Relaxed structures: Fm-3m VN(100) on P63/mmc C(0001)

3 cells of VN(100) on 5 of C(0001), with [001] along [1-100]; the film is strained by +3.8% and −0.1% in the plane and −0.7% along its normal. The learned potential PET-MAD placed the film on the substrate, for up to three pairs of terminations. DFT then relaxed up to 6 Å on each side of the interface, with the rest of the substrate held and the rest of the film rigid, and the same atoms of each slab alone.

The interface (40 C, 18 N and 18 V atoms), relaxed in r2SCAN+rVV10:
76
Lattice="0 4.2539 0 -6.14 -2.1269 0 0 0 38.4" pbc="T T F"
C -3.703 -0.713 7.3
C -4.931 -0.005 7.3
C -2.475 -0.005 7.3
C -0.019 -0.005 7.3
C -4.931 1.413 7.3
C -2.475 1.414 7.3
C -0.019 1.413 7.3
C -3.703 2.122 7.3
C -1.247 2.122 7.3
C -1.247 3.541 7.3
C -4.918 -1.42 10.803
C -4.918 -0.002 10.803
C -2.462 -0.002 10.803
C -0.006 -0.002 10.803
C -3.69 0.707 10.803
C -1.234 0.707 10.803
C -3.69 2.125 10.803
C -1.234 2.125 10.803
C -2.462 2.834 10.803
C -0.006 2.834 10.803
C -3.69 -0.64 14.168
C -4.918 0.07 14.164
C -2.462 0.07 14.164
C -0.006 0.071 14.165
C -4.918 1.487 14.167
C -2.462 1.487 14.167
C -0.006 1.488 14.166
C -3.69 2.197 14.164
C -1.235 2.197 14.165
C -1.234 3.614 14.166
C -4.942 -1.576 17.529
C -4.94 -0.16 17.529
C -2.484 -0.16 17.518
C -1.257 0.549 17.51
C -3.712 0.552 17.533
C -3.712 1.968 17.533
C -1.256 1.966 17.509
C -2.483 2.677 17.519
C -0.029 2.676 17.514
C -0.029 4.093 17.514
N -5.49 1.267 20.643
N -3.408 -0.848 20.674
N -1.403 1.28 20.721
V -5.448 -0.938 20.916
V -3.525 1.4 20.892
V -1.312 3.535 20.907
V -3.49 -0.942 22.74
V -5.461 1.46 22.735
N -5.493 -0.711 22.808
V -1.365 1.207 22.776
N -3.43 1.251 22.784
N -1.4 3.396 22.793
V -5.567 -0.916 24.845
N -3.456 -0.82 24.806
N -5.468 1.308 24.797
N -1.388 1.45 24.809
V -3.354 1.223 24.861
V -1.403 3.646 24.854
N -5.489 -0.796 26.826
V -3.442 -0.796 26.826
V -5.489 1.331 26.826
N -3.442 1.331 26.826
V -1.395 1.331 26.826
N -1.395 3.458 26.826
N -3.437 -0.79 28.849
N -5.484 1.337 28.849
N -1.39 1.337 28.849
V -5.485 -0.79 28.935
V -3.438 1.337 28.935
V -1.392 3.464 28.935
V -3.441 -0.799 30.734
V -5.488 1.328 30.734
V -1.395 1.328 30.734
N -5.484 -0.795 30.963
N -3.437 1.332 30.963
N -1.391 3.459 30.963

The strained slab of Fm-3m VN(100) alone (18 N and 18 V atoms), relaxed in r2SCAN+rVV10:
36
Lattice="0 4.2539 0 -6.14 -2.1269 0 0 0 24" pbc="T T F"
N -3.436 -0.873 6.846
N -5.521 1.249 6.807
N -1.427 1.254 6.908
V -5.471 -0.965 7.103
V -3.562 1.373 7.078
V -1.335 3.521 7.09
V -3.517 -0.924 8.934
V -5.492 1.457 8.908
N -5.522 -0.713 8.988
V -1.388 1.191 8.967
N -3.458 1.258 8.963
N -1.425 3.39 8.97
V -5.594 -0.917 11.023
N -3.484 -0.84 10.985
V -3.38 1.202 11.033
N -5.494 1.306 10.972
N -1.417 1.446 10.99
V -1.431 3.635 11.026
N -5.516 -0.804 13.001
V -3.469 -0.804 13.001
V -5.516 1.323 13.001
N -3.469 1.323 13.001
V -1.423 1.323 13.001
N -1.423 3.45 13.001
N -3.464 -0.798 15.023
N -5.511 1.329 15.023
N -1.418 1.329 15.023
V -5.512 -0.798 15.11
V -3.466 1.329 15.11
V -1.419 3.456 15.11
V -3.468 -0.807 16.909
V -5.515 1.32 16.909
V -1.422 1.32 16.909
N -5.511 -0.803 17.138
N -3.465 1.324 17.138
N -1.418 3.451 17.138
